Relaxed structures from a DFT study of the etch step SF6(g) → 3 F (each on 1 Al) + SF3 (near the surface, with no covalent bond to it), where the SF3 is held as a cation (SF6 breaking its S-F bond) on bare Al(111)

They can include metastable forms and reference structures, such as a clean host or a free molecule. Learned potentials proposed many of the starting structures, and made any amorphous part.

A slab (Al64F6S), relaxed in r2SCAN+rVV10 with the first 32 atoms held:
71
Lattice="11.281 0 0 -5.6405 9.7696 0 0 0 27.5" pbc="T T F"
Al 0 1.628 6
Al 2.82 1.628 6
Al 5.641 1.628 6
Al 8.461 1.628 6
Al -1.41 4.071 6
Al 1.41 4.071 6
Al 4.23 4.071 6
Al 7.051 4.071 6
Al -2.82 6.513 6
Al 0 6.513 6
Al 2.82 6.513 6
Al 5.641 6.513 6
Al -4.23 8.956 6
Al -1.41 8.956 6
Al 1.41 8.956 6
Al 4.23 8.956 6
Al 1.41 0.814 8.303
Al 4.23 0.814 8.303
Al 7.051 0.814 8.303
Al 9.871 0.814 8.303
Al 0 3.257 8.303
Al 2.82 3.257 8.303
Al 5.64 3.257 8.303
Al 8.461 3.257 8.303
Al -1.41 5.699 8.303
Al 1.41 5.699 8.303
Al 4.23 5.699 8.303
Al 7.051 5.699 8.303
Al -2.82 8.141 8.303
Al 0 8.141 8.303
Al 2.82 8.141 8.303
Al 5.641 8.141 8.303
Al 0 0 10.59
Al 2.82 -0.001 10.589
Al 5.639 0.001 10.588
Al 8.461 0.002 10.587
Al -1.411 2.443 10.589
Al 1.41 2.44 10.586
Al 4.231 2.442 10.589
Al 7.051 2.443 10.589
Al -2.82 4.884 10.589
Al -0.002 4.884 10.585
Al 2.822 4.882 10.579
Al 5.641 4.884 10.59
Al -4.231 7.327 10.59
Al -1.412 7.328 10.588
Al 1.407 7.329 10.578
Al 4.233 7.329 10.583
Al -0.001 1.628 12.906
Al 2.82 1.627 12.905
Al 5.64 1.629 12.906
Al 8.46 1.628 12.907
Al -1.41 4.07 12.908
Al 1.409 4.069 12.893
Al 4.229 4.071 12.905
Al 7.05 4.071 12.907
Al -2.821 6.513 12.907
Al -0.002 6.512 12.898
Al 2.818 6.513 12.875
Al 5.637 6.513 12.91
Al -4.232 8.956 12.907
Al -1.41 8.955 12.907
Al 1.407 8.955 12.897
Al 4.227 8.955 12.908
F 3.22 5.607 16.348
F 2.1 7.533 16.295
F 0.997 5.607 16.495
S 2.165 6.309 17.288
F 3.334 7.01 18.074
F 1.111 7.01 18.221
F 2.231 5.086 18.275
